Relaxed point defects in GeSe2Ba4 (I-42d)

Each is one defect in a periodic cell, named by the atoms that it adds and removes. Nearby atoms may have rearranged, and its site needn't be the most stable one. Unless it was free, the lattice is the bulk crystal's, which may come from another functional.

One Se vacancy (Ba32Ge8Se15, charge +1, atomic moments summing to 0.2 μB), relaxed in r2SCAN:
55
Lattice="-9.98 9.98 0 9.98 9.98 0 0 9.98 -10.1319" pbc="T T T"
Ge 0.001 9.977 -10.129
Ge -0.024 19.991 -10.12
Ba -3.146 19.246 -9.626
Ba 6.835 19.335 -9.62
Ba -6.868 20.583 -9.592
Ba 3.158 20.599 -9.589
Se -6.207 17.447 -8.864
Se 3.771 17.47 -8.859
Se 6.17 22.448 -8.868
Ba 3.074 14.34 -8.126
Ba -3.179 15.581 -8.131
Ba 6.797 15.681 -8.111
Ba 3.125 24.299 -8.128
Ge -0.025 14.976 -7.601
Ge -0.052 24.916 -7.622
Ba 0.624 8.12 -7.067
Ba -0.642 11.812 -7.056
Ba 0.622 18.116 -7.062
Ba -0.565 21.765 -7.013
Se -2.51 8.78 -6.355
Se 2.5 11.17 -6.348
Se -2.511 18.81 -6.346
Se 2.526 21.14 -6.319
Ba -4.328 11.805 -5.62
Ba -5.634 18.096 -5.612
Ba 4.347 18.127 -5.591
Ba 5.636 11.766 -5.538
Ge 5.011 14.955 -5.106
Ge -4.973 14.949 -5.045
Ba -8.127 14.329 -4.52
Ba 1.876 14.32 -4.536
Ba -1.807 15.606 -4.529
Ba 8.155 15.581 -4.52
Se 1.191 7.479 -3.807
Se -1.172 12.473 -3.818
Se 1.202 17.46 -3.804
Se -1.176 22.44 -3.78
Ba -1.859 9.352 -3.065
Ba 1.819 10.611 -3.1
Ba -1.844 19.309 -3.065
Ba 1.842 20.598 -3.073
Ge 4.983 10.009 -2.557
Ge -4.984 10.008 -2.479
Ba -4.36 13.202 -2.072
Ba 4.335 6.865 -1.981
Ba 5.638 13.152 -1.98
Ba 4.34 16.814 -1.993
Se 2.501 3.823 -1.257
Se -2.504 6.203 -1.253
Se 2.523 13.812 -1.269
Se -2.514 16.143 -1.261
Ba -0.572 13.165 -0.581
Ba -0.634 3.161 -0.538
Ba 0.634 6.856 -0.548
Ba 0.627 16.817 -0.55

One Ge vacancy (Ba32Ge7Se16, charge +3, atomic moments summing to 0.2 μB), relaxed in r2SCAN:
55
Lattice="-9.98 9.98 0 9.98 9.98 0 0 9.98 -10.1319" pbc="T T T"
Ba 6.65 19.232 -9.68
Ba -6.649 20.688 -9.679
Ba -3.079 19.269 -9.616
Ba 3.1 20.653 -9.601
Se -3.633 12.42 -8.907
Se -6.374 17.523 -8.905
Se 3.846 17.503 -8.889
Se -3.837 22.407 -8.891
Ba 3.131 14.354 -8.114
Ba -3.176 15.607 -8.105
Ba 6.818 15.57 -8.137
Ba 3.145 24.309 -8.1
Ge -0.014 14.973 -7.603
Ge -0.002 24.951 -7.601
Ba 0.647 18.129 -7.051
Ba -0.667 21.805 -7.032
Ba 0.673 8.062 -6.887
Ba -0.691 11.905 -6.887
Se -2.44 8.855 -6.429
Se 2.429 11.131 -6.435
Se -2.512 18.77 -6.372
Se 2.505 21.158 -6.375
Ba -4.35 11.821 -5.651
Ba 5.56 11.813 -5.639
Ba -5.628 18.121 -5.641
Ba 4.413 18.111 -5.631
Ge -4.98 14.97 -5.063
Ge 5.006 14.963 -5.062
Ba -8.126 14.321 -4.504
Ba 1.856 14.384 -4.514
Ba 8.159 15.528 -4.495
Ba -1.821 15.598 -4.484
Se 1.198 7.461 -3.769
Se -1.197 12.477 -3.759
Se 1.145 17.511 -3.713
Se -1.131 22.38 -3.696
Ba 1.915 20.629 -3.26
Ba -1.925 19.271 -3.242
Ba -1.857 9.317 -3.095
Ba 1.818 10.624 -3.097
Ge -4.995 9.987 -2.539
Ge 4.978 9.971 -2.543
Ba 4.342 6.819 -2.031
Ba -4.344 13.141 -2.038
Ba 5.604 13.121 -2.013
Ba 4.375 16.813 -2.001
Se -2.452 6.141 -1.244
Se -7.532 13.622 -1.225
Se 2.458 13.83 -1.248
Se -2.439 16.333 -1.23
Ba -0.72 3.332 -0.454
Ba 0.699 6.895 -0.537
Ba -0.68 13.071 -0.526
Ba 0.718 16.645 -0.466
Ge 0.011 9.98 0

One Ba vacancy (Ba31Ge8Se16, charge -2), relaxed in r2SCAN:
55
Lattice="-9.98 9.98 0 9.98 9.98 0 0 9.98 -10.1319" pbc="T T T"
Ge 0.005 9.996 -10.129
Ba -3.108 19.347 -9.609
Ba 6.831 19.316 -9.61
Ba -6.814 20.592 -9.594
Ba 3.135 20.565 -9.565
Se 3.973 17.415 -8.98
Se -6.231 17.452 -8.884
Se 6.128 22.445 -8.887
Se -3.889 22.463 -8.901
Ba 3.122 14.317 -8.128
Ba -3.161 15.589 -8.145
Ba 6.796 15.583 -8.142
Ba 3.126 24.289 -8.115
Ge -0.039 14.837 -7.596
Ge -0.036 24.871 -7.547
Ba -0.479 21.432 -7.079
Ba 0.576 8.067 -7.022
Ba -0.602 11.762 -7.048
Se -2.602 18.843 -6.365
Se 2.527 11.138 -6.334
Se 7.401 18.754 -6.34
Se 2.625 21.304 -6.311
Ba 4.01 18.071 -5.744
Ba -4.259 11.84 -5.601
Ba 5.694 11.834 -5.64
Ba -5.647 18.141 -5.641
Ge -4.935 15.015 -5.073
Ge 4.994 14.983 -5.064
Ba -1.68 15.731 -4.7
Ba -8.089 14.306 -4.531
Ba 1.865 14.322 -4.532
Ba 8.161 15.575 -4.51
Se 1.167 7.463 -3.75
Se -1.197 12.519 -3.821
Se -1.178 22.416 -3.816
Se 1.273 17.411 -3.668
Ba -1.861 9.347 -3.07
Ba 1.806 10.597 -3.079
Ba -1.878 19.287 -3.091
Ba 1.813 20.56 -3.097
Ge -5.012 10.016 -2.539
Ge 4.974 10 -2.541
Ba 4.335 6.826 -2.058
Ba 5.626 13.123 -1.996
Ba -4.322 13.161 -2.022
Ba 4.361 16.837 -2.029
Se 2.507 3.842 -1.262
Se 2.523 13.81 -1.252
Se -2.471 16.186 -1.303
Se -2.451 6.216 -1.229
Ba -0.611 3.192 -0.529
Ba -0.621 13.233 -0.54
Ba 0.659 16.844 -0.516
Ge -0.024 10.136 -0.157
Ba 0.648 6.98 -0.098

One Ba vacancy (Ba31Ge8Se16, charge -1, atomic moments summing to 0.4 μB), relaxed in r2SCAN:
55
Lattice="-9.98 9.98 0 9.98 9.98 0 0 9.98 -10.1319" pbc="T T T"
Ge 0.004 10.01 -10.12
Ba -3.135 19.348 -9.621
Ba 6.828 19.314 -9.616
Ba -6.811 20.591 -9.601
Ba 3.148 20.572 -9.573
Se 3.948 17.406 -8.974
Se -6.217 17.447 -8.882
Se -3.871 22.464 -8.898
Se 6.181 22.461 -8.876
Ba 3.201 14.303 -8.126
Ba -3.253 15.635 -8.142
Ba 6.813 15.591 -8.141
Ba 3.11 24.288 -8.114
Ge -0.041 14.84 -7.585
Ge -0.033 24.862 -7.546
Ba -0.644 11.773 -7.081
Ba -0.48 21.423 -7.067
Ba 0.589 8.05 -7.017
Se -2.59 18.808 -6.375
Se -2.542 8.816 -6.344
Se 2.498 11.17 -6.343
Se 2.621 21.306 -6.32
Ba 4.03 18.093 -5.728
Ba -4.283 11.828 -5.592
Ba 5.693 11.829 -5.639
Ba -5.649 18.148 -5.632
Ge -4.935 15.011 -5.074
Ge 4.995 14.991 -5.078
Ba -1.732 15.729 -4.601
Ba -8.088 14.303 -4.531
Ba 1.89 14.303 -4.465
Ba 8.16 15.577 -4.51
Se -1.176 12.519 -3.841
Se -1.183 22.413 -3.829
Se 1.167 7.455 -3.737
Se 1.258 17.4 -3.686
Ba -1.868 9.35 -3.078
Ba 1.811 10.592 -3.086
Ba -1.88 19.294 -3.094
Ba 1.82 20.555 -3.112
Ge -5.017 10.011 -2.543
Ge 4.974 9.998 -2.541
Ba 4.347 6.821 -2.056
Ba -4.332 13.149 -2.012
Ba 5.621 13.121 -1.995
Ba 4.366 16.833 -2.03
Se 2.503 3.856 -1.251
Se -2.465 16.186 -1.282
Se -2.445 6.21 -1.214
Se 2.52 13.794 -1.231
Ba -0.616 3.186 -0.601
Ba -0.628 13.224 -0.525
Ba 0.668 16.85 -0.516
Ba 0.665 6.99 -0.197
Ge -0.031 10.122 -0.158

One interstitial Se atom (Ba32Ge8Se17, charge -2), relaxed in r2SCAN:
57
Lattice="-9.98 9.98 0 9.98 9.98 0 0 9.98 -10.1319" pbc="T T T"
Ba 6.849 19.389 -9.887
Ge -0.004 20.006 -9.93
Ba -6.764 20.661 -9.694
Ba 3.18 20.597 -9.603
Ba -3.167 19.308 -9.404
Se 3.569 17.429 -8.939
Se -6.142 17.471 -8.869
Se -3.772 22.442 -8.895
Se 6.179 22.46 -8.938
Ba 6.794 15.619 -8.179
Ba 3.106 14.3 -8.101
Ba -3.18 15.541 -8.121
Ba 3.163 24.288 -8.102
Ge -0.034 14.949 -7.555
Ge 0.021 24.95 -7.594
Ba 0.715 8.172 -7.468
Ba 0.582 18.123 -7.072
Ba -0.656 11.736 -6.968
Se 6.957 18.597 -6.95
Ba -0.627 21.871 -6.976
Se 2.593 11.304 -6.45
Se 2.533 21.131 -6.354
Se -2.535 18.788 -6.285
Ba 4.19 18.049 -5.69
Ba -4.259 11.638 -5.613
Ba 5.649 11.866 -5.632
Ba -5.718 18.034 -5.543
Ge -4.897 14.866 -5.135
Se -0.464 9.296 -4.982
Ge 5.037 15.001 -5.029
Ba 8.291 16.081 -4.612
Ba -8.039 14.225 -4.483
Ba 1.886 14.272 -4.504
Ba -1.805 15.638 -4.526
Se 8.823 12.627 -3.775
Se 1.183 17.45 -3.836
Se -1.181 12.67 -3.569
Se 1.7 7.156 -3.465
Ba 1.768 10.48 -3.169
Ba -1.83 19.423 -3.147
Ba 1.782 20.585 -3.121
Ge 5.017 10.02 -2.637
Ba -1.945 9.58 -2.484
Ge -5.111 10.041 -2.544
Ba 5.688 13.213 -2.078
Ba -4.318 13.189 -2.043
Ba 4.386 16.848 -2.03
Ba 4.443 6.844 -1.919
Se -2.414 16.201 -1.264
Se 2.529 3.724 -1.188
Se -2.492 6.262 -1.23
Se 2.556 13.853 -1.245
Ba 0.695 16.813 -0.662
Ba -0.616 3.177 -0.497
Ba 0.662 6.809 -0.455
Ba -0.577 13.212 -0.408
Ge 0.045 19.973 -0.141

One interstitial Ge atom (Ba32Ge9Se16, charge +2), relaxed in r2SCAN:
57
Lattice="-9.98 9.98 0 9.98 9.98 0 0 9.98 -10.1319" pbc="T T T"
Ge -0.057 19.947 -10.12
Ba 6.917 19.232 -9.662
Ba 3.148 20.605 -9.603
Ba -3.172 19.259 -9.487
Ba -6.746 20.719 -9.399
Se -3.645 12.414 -8.878
Se 3.832 17.508 -8.831
Se -3.826 22.435 -8.849
Se -6.089 17.487 -8.706
Ba 3.097 14.41 -8.068
Ba -3.181 15.597 -8.097
Ba 6.724 15.611 -8.07
Ba 3.092 24.323 -8.077
Ge -0.025 14.997 -7.502
Ge -0.063 25.025 -7.529
Ba 0.569 18.216 -7.098
Ba 0.625 8.214 -7.035
Ba -0.706 21.872 -7.05
Ba -0.68 11.906 -6.886
Se 2.464 21.219 -6.452
Se -2.548 8.894 -6.318
Se -2.532 18.796 -6.311
Se 2.428 11.235 -6.247
Ba -4.419 11.854 -5.71
Ba 5.596 11.859 -5.566
Ba -5.616 18.172 -5.518
Ba 4.227 18.163 -5.541
Ge -5.062 14.956 -5.011
Ge 4.942 15.004 -5.027
Ba -8.235 14.625 -4.57
Ba 1.821 14.434 -4.482
Ba -1.911 15.62 -4.46
Ba 8.092 15.634 -4.502
Se 1.008 7.636 -3.785
Se 8.664 12.523 -3.783
Se 1.11 17.687 -3.85
Se -1.421 12.419 -3.728
Ba 1.767 21.279 -3.283
Ba -1.779 19.319 -3.127
Ba -2.018 9.26 -2.992
Ba 1.795 10.681 -3.029
Ge 4.988 9.952 -2.499
Ge -5.386 9.848 -2.382
Ba 5.663 13.021 -1.967
Ba -4.43 13.149 -1.998
Ba 4.32 6.853 -1.932
Ba 4.451 16.474 -1.85
Ge 2.281 18.667 -1.587
Se 2.437 3.937 -1.253
Se -2.414 6.136 -1.207
Se 2.449 13.692 -1.226
Se -2.607 16.069 -1.214
Ba 0.653 6.881 -0.524
Ba -0.755 13.02 -0.529
Ba -0.655 3.2 -0.447
Ba 0.501 16.446 -0.418
Ge 0.237 19.852 -0.35

One interstitial Ge atom (Ba32Ge9Se16, charge -2), loosely relaxed in r2SCAN:
57
Lattice="-9.98 9.98 0 9.98 9.98 0 0 9.98 -10.1319" pbc="T T T"
Ge -0.011 19.966 -10.1
Ba 6.945 19.335 -9.556
Ba -3.238 19.378 -9.624
Ba -7.017 20.6 -9.605
Ba 3.181 20.575 -9.629
Ge 0.012 9.83 -8.913
Se -6.062 17.454 -8.89
Se 3.804 17.454 -8.837
Se 6.16 22.445 -8.845
Se -3.804 22.484 -8.82
Ba 3.136 14.312 -8.072
Ba -3.159 15.617 -8.124
Ba 6.853 15.651 -8.096
Ba 3.13 24.319 -8.11
Ge -0.001 14.996 -7.546
Ge 0 24.904 -7.511
Ba 0.608 18.117 -7.067
Ba -0.647 21.784 -7.062
Ba -0.651 11.946 -6.734
Ba 0.525 7.994 -6.643
Se -2.567 18.673 -6.484
Se 2.547 21.213 -6.463
Se 2.502 11.303 -6.152
Se -2.599 8.721 -6.145
Ba -4.334 11.807 -5.597
Ba 5.607 11.855 -5.602
Ba -5.693 18.111 -5.628
Ba 4.29 18.076 -5.595
Ge -4.985 14.97 -5.03
Ge 4.985 14.972 -5.031
Ba -8.129 14.272 -4.454
Ba 1.886 14.302 -4.451
Ba 8.094 15.584 -4.455
Ba -1.822 15.624 -4.446
Se 1.262 17.408 -3.901
Se -1.338 22.482 -3.927
Se 1.298 7.389 -3.564
Se -1.272 12.509 -3.595
Ba -2.018 19.335 -3.355
Ba 1.926 20.551 -3.338
Ba -1.887 9.329 -2.985
Ba 1.789 10.57 -3.012
Ge -4.989 9.975 -2.531
Ge 4.914 9.965 -2.548
Ba 5.669 13.067 -1.971
Ba 4.335 16.794 -1.973
Ba 4.35 6.825 -1.941
Ba -4.36 13.115 -1.924
Se 2.488 3.84 -1.186
Se -2.497 6.163 -1.24
Se 2.525 13.789 -1.212
Se -2.488 16.096 -1.203
Ge -0.09 20.035 -1.126
Ba -0.647 3.057 -0.477
Ba 0.636 16.998 -0.452
Ba 0.612 6.798 -0.434
Ba -0.596 13.196 -0.443

One interstitial Ge atom (Ba32Ge9Se16, charge +1, atomic moments summing to 0.5 μB), loosely relaxed in r2SCAN:
57
Lattice="-9.98 9.98 0 9.98 9.98 0 0 9.98 -10.1319" pbc="T T T"
Ge -0.051 19.964 -10.12
Ba 6.917 19.26 -9.658
Ba 3.158 20.576 -9.599
Ba -3.154 19.272 -9.498
Ba -6.724 20.617 -9.356
Se 6.266 22.414 -8.869
Se 3.815 17.488 -8.807
Se -3.822 22.446 -8.833
Se -6.072 17.438 -8.679
Ba 3.091 14.375 -8.085
Ba -3.192 15.595 -8.094
Ba 6.727 15.619 -8.066
Ba 3.081 24.301 -8.076
Ge -0.037 14.962 -7.571
Ge -0.064 25.019 -7.553
Ba 0.566 18.156 -7.1
Ba 0.597 8.205 -7.045
Ba -0.696 21.857 -7.048
Ba -0.679 11.882 -6.937
Se 2.473 21.204 -6.446
Se -2.579 8.873 -6.309
Se -2.529 18.81 -6.309
Se 2.432 11.22 -6.232
Ba -4.409 11.843 -5.666
Ba 5.603 11.857 -5.56
Ba 4.194 18.148 -5.498
Ba -5.612 18.157 -5.506
Ge -5.058 14.949 -5.006
Ge 4.937 15 -5.017
Ba -8.226 14.628 -4.586
Ba 1.811 14.359 -4.509
Ba -1.891 15.602 -4.469
Ba 8.079 15.643 -4.496
Se 0.969 17.467 -3.938
Se 1.03 7.632 -3.787
Se 8.64 12.53 -3.795
Se -1.342 12.439 -3.741
Ba 1.781 21.333 -3.262
Ba -1.747 19.325 -3.106
Ba -2.007 9.299 -2.999
Ba 1.796 10.672 -3.008
Ge 4.997 9.955 -2.494
Ge -5.288 9.905 -2.373
Ba 5.649 13.044 -1.979
Ba -4.424 13.143 -1.976
Ba 4.337 6.851 -1.918
Ba 4.41 16.544 -1.829
Ge 2.264 18.813 -1.716
Se 2.44 3.995 -1.268
Se -2.435 6.157 -1.212
Se 2.454 13.704 -1.225
Se -2.585 16.087 -1.205
Ba -0.658 3.199 -0.461
Ba 0.647 6.884 -0.527
Ba -0.735 13.057 -0.517
Ba 0.553 16.537 -0.465
Ge 0.2 19.909 -0.22

One interstitial Ge atom (Ba32Ge9Se16, charge -1, atomic moments summing to 0.4 μB), loosely relaxed in r2SCAN:
57
Lattice="-9.98 9.98 0 9.98 9.98 0 0 9.98 -10.1319" pbc="T T T"
Ge -0.012 19.967 -10.095
Ba 6.913 19.34 -9.557
Ba -3.224 19.365 -9.622
Ba -6.971 20.597 -9.61
Ba 3.172 20.576 -9.629
Ge 0.024 9.835 -8.912
Se -6.098 17.453 -8.882
Se 3.809 17.455 -8.841
Se 6.175 22.449 -8.845
Se -3.817 22.475 -8.828
Ba 3.131 14.314 -8.077
Ba -3.172 15.623 -8.112
Ba 6.84 15.634 -8.105
Ba 3.136 24.302 -8.102
Ge -0.014 14.986 -7.561
Ge -0.001 24.915 -7.539
Ba 0.603 18.114 -7.061
Ba -0.649 21.786 -7.063
Ba -0.656 11.939 -6.74
Ba 0.558 7.98 -6.642
Se -2.565 18.689 -6.477
Se 2.543 21.206 -6.461
Se 2.499 11.285 -6.171
Se -2.576 8.706 -6.145
Ba -4.336 11.806 -5.592
Ba 5.601 11.853 -5.604
Ba -5.677 18.117 -5.617
Ba 4.31 18.073 -5.604
Ge -4.985 14.967 -5.027
Ge 4.984 14.968 -5.037
Ba -8.134 14.287 -4.464
Ba 1.881 14.308 -4.464
Ba -1.821 15.605 -4.453
Ba 8.097 15.578 -4.464
Se 1.241 17.434 -3.856
Se -1.303 22.453 -3.896
Se 1.282 7.395 -3.57
Se -1.263 12.5 -3.612
Ba -2.046 19.288 -3.345
Ba 1.952 20.583 -3.349
Ba -1.881 9.324 -2.988
Ba 1.786 10.579 -3.016
Ge -4.99 9.975 -2.524
Ge 4.911 9.965 -2.538
Ba 5.642 13.066 -1.972
Ba 4.351 16.792 -1.979
Ba 4.348 6.819 -1.946
Ba -4.366 13.115 -1.934
Se 2.469 3.812 -1.197
Se -2.486 6.145 -1.237
Se 2.503 13.815 -1.216
Se -2.46 16.154 -1.21
Ge -0.112 20.072 -1.08
Ba -0.677 3.146 -0.476
Ba 0.631 6.821 -0.435
Ba -0.614 13.178 -0.447
Ba 0.68 16.943 -0.427

One interstitial Ba atom (Ba33Ge8Se16, charge +2), relaxed in r2SCAN:
57
Lattice="-9.98 9.98 0 9.98 9.98 0 0 9.98 -10.1319" pbc="T T T"
Ba -3.147 19.482 -9.656
Ba 6.814 19.357 -9.601
Ba -6.742 20.587 -9.645
Ba 3.12 20.599 -9.584
Se 6.041 22.541 -8.971
Se -6.212 17.437 -8.875
Se 3.762 17.455 -8.862
Se -3.823 22.514 -8.884
Ba -3.183 16.012 -8.408
Ba 3.15 14.293 -8.151
Ba 6.826 15.627 -8.128
Ba 3.164 24.256 -8.139
Ge -0.058 14.913 -7.621
Ge -0.007 24.898 -7.59
Ba -0.223 11.328 -7.266
Ba 0.622 18.095 -7.099
Ba -0.716 21.793 -7.067
Ba 0.715 7.926 -7.021
Se -2.497 8.843 -6.337
Se 2.694 11.044 -6.342
Ba -2.497 13.46 -6.335
Se -2.497 18.796 -6.336
Se 2.29 21.026 -6.331
Ba 4.271 17.905 -5.653
Ba 5.701 11.813 -5.606
Ba -5.616 18.094 -5.573
Ba -4.773 11.327 -5.41
Ge -4.936 14.913 -5.052
Ge 4.993 14.918 -5.084
Ba -8.143 14.296 -4.523
Ba 1.82 14.275 -4.533
Ba 8.14 15.629 -4.545
Ba -1.813 16.019 -4.266
Se 1.224 7.477 -3.812
Se 1.223 17.435 -3.797
Se -1.169 22.516 -3.788
Se -1.054 12.56 -3.701
Ba -1.828 9.376 -3.072
Ba 1.866 10.62 -3.089
Ba -1.847 19.485 -3.017
Ba 1.749 20.586 -3.028
Ge -5.029 10.007 -2.496
Ge 5.007 9.988 -2.532
Ba 5.584 13.181 -2.053
Ba -4.333 13.218 -1.995
Ba 4.313 16.837 -2.024
Ba 4.327 6.875 -1.937
Se -2.482 6.27 -1.38
Se 2.492 3.848 -1.271
Se 2.492 13.819 -1.27
Se -2.513 16.25 -1.16
Ba 0.659 6.875 -0.605
Ba -0.663 3.236 -0.544
Ba -0.601 13.178 -0.487
Ba 0.669 16.834 -0.521
Ge -9.943 10.006 -0.047
Ge -0.02 9.987 -0.007

One interstitial Ba atom (Ba33Ge8Se16, charge +1, atomic moments summing to 0.4 μB), relaxed in r2SCAN:
57
Lattice="-9.98 9.98 0 9.98 9.98 0 0 9.98 -10.1319" pbc="T T T"
Ba -3.149 19.465 -9.664
Ba 6.815 19.385 -9.561
Ba -6.773 20.595 -9.632
Ba 3.118 20.605 -9.589
Se 6.04 22.565 -8.985
Se -6.217 17.446 -8.876
Se 3.769 17.463 -8.862
Se -3.82 22.497 -8.879
Ba -3.2 15.99 -8.381
Ba 3.182 14.304 -8.164
Ba 6.834 15.632 -8.12
Ba 3.169 24.267 -8.125
Ge 0.003 14.899 -7.672
Ge 0.01 24.885 -7.598
Ba -0.267 11.407 -7.251
Ba 0.619 18.083 -7.106
Ba -0.7 21.787 -7.068
Ba 0.699 7.948 -7.032
Se 2.67 11.004 -6.324
Ba -2.497 13.52 -6.335
Se 7.483 18.626 -6.337
Se -2.497 18.791 -6.336
Se 2.316 20.984 -6.349
Ba 5.687 11.807 -5.605
Ba 4.287 17.927 -5.641
Ba -5.613 18.083 -5.569
Ba -4.727 11.406 -5.422
Ge 4.977 14.905 -5.076
Ge -4.997 14.898 -5.001
Ba 8.132 15.632 -4.552
Ba -8.177 14.304 -4.511
Ba 1.816 14.286 -4.55
Ba -1.796 15.992 -4.292
Se 1.218 7.483 -3.811
Se 1.223 17.446 -3.798
Se -1.173 22.498 -3.794
Se -1.052 12.585 -3.687
Ba -1.829 9.406 -3.113
Ba 1.868 10.625 -3.083
Ba -1.845 19.467 -3.009
Ba 1.777 20.596 -3.041
Ge -5.013 9.998 -2.493
Ge 5.007 9.99 -2.522
Ba 5.589 13.182 -2.067
Ba -4.343 13.221 -2.007
Ba 4.328 16.837 -2.008
Ba 4.33 6.882 -1.937
Se -2.473 6.272 -1.381
Se 2.493 3.838 -1.271
Se 2.493 13.82 -1.271
Se -2.522 16.251 -1.16
Ba 0.655 6.883 -0.604
Ba -0.651 3.24 -0.534
Ba -0.604 13.181 -0.474
Ba 0.657 16.837 -0.533
Ge -0.02 9.99 -0.018
Ge 0.018 19.977 -0.048

Se in place of one Ba atom (Ba31Ge8Se17, charge -2), relaxed in r2SCAN:
56
Lattice="-9.98 9.98 0 9.98 9.98 0 0 9.98 -10.1319" pbc="T T T"
Ge 0 10.062 -10.109
Ba -3.136 19.426 -9.645
Ba 6.838 19.362 -9.62
Ba -6.824 20.643 -9.572
Ba 3.144 20.577 -9.591
Se 4.102 17.444 -9.045
Se -6.252 17.477 -8.876
Se -3.93 22.526 -8.893
Se 6.159 22.491 -8.89
Ba -3.352 15.634 -8.166
Ba 3.085 14.377 -8.118
Ba 6.789 15.625 -8.133
Ba 3.06 24.281 -8.127
Ge -0.215 14.644 -7.708
Ge -0.044 24.873 -7.523
Ba -0.458 21.396 -7.088
Ba 0.608 8.028 -6.973
Ba -0.627 11.637 -7.048
Se 0.981 16.629 -6.9
Se -2.615 18.842 -6.398
Se -2.532 8.802 -6.33
Se 2.512 11.155 -6.335
Se 2.64 21.329 -6.321
Ba 3.816 18.046 -5.818
Ba -4.255 11.836 -5.58
Ba 5.693 11.875 -5.65
Ba -5.654 18.189 -5.622
Ge -4.924 15.042 -5.09
Ge 4.998 14.999 -5.051
Ba -1.654 15.783 -4.731
Ba 1.837 14.446 -4.551
Ba -8.077 14.334 -4.526
Ba 8.151 15.602 -4.497
Se -1.18 12.557 -3.842
Se -1.164 22.43 -3.839
Se 1.201 7.498 -3.734
Se 1.332 17.499 -3.444
Ba -1.847 9.38 -3.066
Ba 1.815 10.667 -3.088
Ba -1.859 19.311 -3.088
Ba 1.851 20.63 -3.065
Ge 4.989 10.038 -2.548
Ge -4.981 10.091 -2.516
Ba 4.319 6.869 -2.072
Ba -4.315 13.236 -2.017
Ba 5.598 13.176 -2.013
Ba 4.358 16.903 -2.046
Se 2.494 3.882 -1.252
Se 2.515 13.829 -1.259
Se -2.46 16.212 -1.328
Se -2.461 6.258 -1.216
Ba -0.634 3.214 -0.63
Ba -0.627 13.28 -0.556
Ba 0.634 16.896 -0.424
Ge -0.034 10.186 -0.175
Ba 0.629 7.041 -0.016

Se in place of one Ba atom (Ba31Ge8Se17, charge -4), relaxed in r2SCAN:
56
Lattice="-9.98 9.98 0 9.98 9.98 0 0 9.98 -10.1319" pbc="T T T"
Ba 0.556 17.035 -10.09
Ba -3.249 19.421 -9.672
Ba 6.841 19.356 -9.627
Ba -6.881 20.699 -9.564
Ba 3 20.314 -9.329
Se 4.354 17.341 -9.101
Se -6.275 17.499 -8.888
Se 5.965 22.416 -8.902
Se -4.065 22.523 -8.915
Ba -3.249 15.551 -8.166
Ba 2.995 14.579 -8.073
Ba 6.833 15.544 -8.134
Ba 3.107 24.277 -8.13
Ge -0.241 14.626 -7.649
Ge -0.021 24.853 -7.501
Se 1.361 18.238 -7.335
Ba -0.283 20.926 -7.061
Ba 0.584 8.003 -6.998
Ba -0.547 11.619 -6.99
Se -2.711 18.809 -6.405
Se 7.442 18.773 -6.359
Se 2.556 11.163 -6.286
Se 2.754 21.569 -6.184
Ba 4.048 18.162 -5.775
Ba 5.751 11.892 -5.682
Ba -4.157 11.952 -5.611
Ba -5.712 18.173 -5.628
Ge -4.923 15.076 -5.053
Ge 4.984 15.003 -5.041
Ba -1.621 15.779 -4.797
Ba -8.091 14.316 -4.522
Ba 1.87 14.305 -4.485
Ba 8.162 15.541 -4.477
Se -1.191 12.566 -3.827
Se -1.202 22.367 -3.83
Se 1.144 7.491 -3.747
Se 1.259 17.344 -3.543
Ba -1.874 9.378 -3.094
Ba -1.905 19.259 -3.086
Ba 1.797 20.517 -3.118
Ba 1.797 10.61 -3.024
Ge -5.034 10.044 -2.525
Ge 4.966 9.982 -2.549
Ba 4.356 6.807 -2.094
Ba 4.331 16.85 -2.051
Ba 5.568 13.078 -1.964
Ba -4.324 13.18 -2.014
Se 2.487 13.826 -1.252
Se -2.428 16.152 -1.345
Se 2.48 3.886 -1.229
Se -2.513 6.193 -1.225
Ba -0.637 3.218 -0.53
Ba -0.636 13.281 -0.482
Ba 0.643 16.864 -0.449
Ge -0.201 10.206 -0.318
Ge -0.001 0.039 -0.031

Ge in place of one Se atom (Ba32Ge9Se15, charge -2), relaxed in r2SCAN:
56
Lattice="-9.98 9.98 0 9.98 9.98 0 0 9.98 -10.1319" pbc="T T T"
Ge 0.017 9.991 -10.124
Ba 6.864 19.295 -9.579
Ba -6.73 20.619 -9.58
Ba 3.178 20.585 -9.589
Ba -3.124 19.357 -9.542
Se -6.166 17.459 -8.866
Se 3.819 17.458 -8.867
Ge -3.779 22.441 -8.883
Se 6.18 22.446 -8.881
Ba 6.821 15.547 -8.215
Ba -3.16 15.612 -8.17
Ba 3.221 14.293 -8.137
Ba 3.135 24.308 -8.147
Ge -0.009 14.963 -7.615
Ge 0.039 24.994 -7.593
Ba 0.642 8.165 -7.057
Ba -0.647 11.827 -7.063
Ba 0.659 18.118 -7.082
Ba -0.721 21.817 -7.09
Se -2.481 8.86 -6.299
Se 2.445 11.153 -6.286
Se -2.448 18.704 -6.277
Se 2.499 21.158 -6.34
Ba 5.623 11.868 -5.693
Ba -4.346 11.848 -5.593
Ba 4.36 18.125 -5.608
Ba -5.605 18.164 -5.61
Ge -4.988 15.007 -5.1
Ge 4.97 15.005 -5.015
Ba -8.134 14.338 -4.583
Ba 8.139 15.605 -4.557
Ba 1.842 14.324 -4.546
Ba -1.83 15.611 -4.539
Se 1.167 7.48 -3.806
Se -1.208 12.468 -3.792
Se 1.175 17.456 -3.81
Se -1.209 22.456 -3.803
Ba 1.804 20.586 -3.087
Ba -1.881 9.346 -3.028
Ba 1.808 10.595 -3.046
Ba -1.869 19.313 -3.045
Ge -5.041 9.943 -2.609
Ge 4.96 9.945 -2.509
Ba 4.365 6.786 -1.987
Ba 5.611 13.107 -2.046
Ba 4.35 16.808 -1.995
Ba -4.38 13.088 -1.939
Se 2.44 3.84 -1.326
Se -2.485 6.136 -1.304
Se 2.493 13.8 -1.273
Se -2.453 16.251 -1.319
Ba 0.651 6.804 -0.557
Ba -0.643 3.149 -0.539
Ba -0.717 13.113 -0.499
Ba 0.668 16.816 -0.539
Ge 0.062 9.941 -0.003
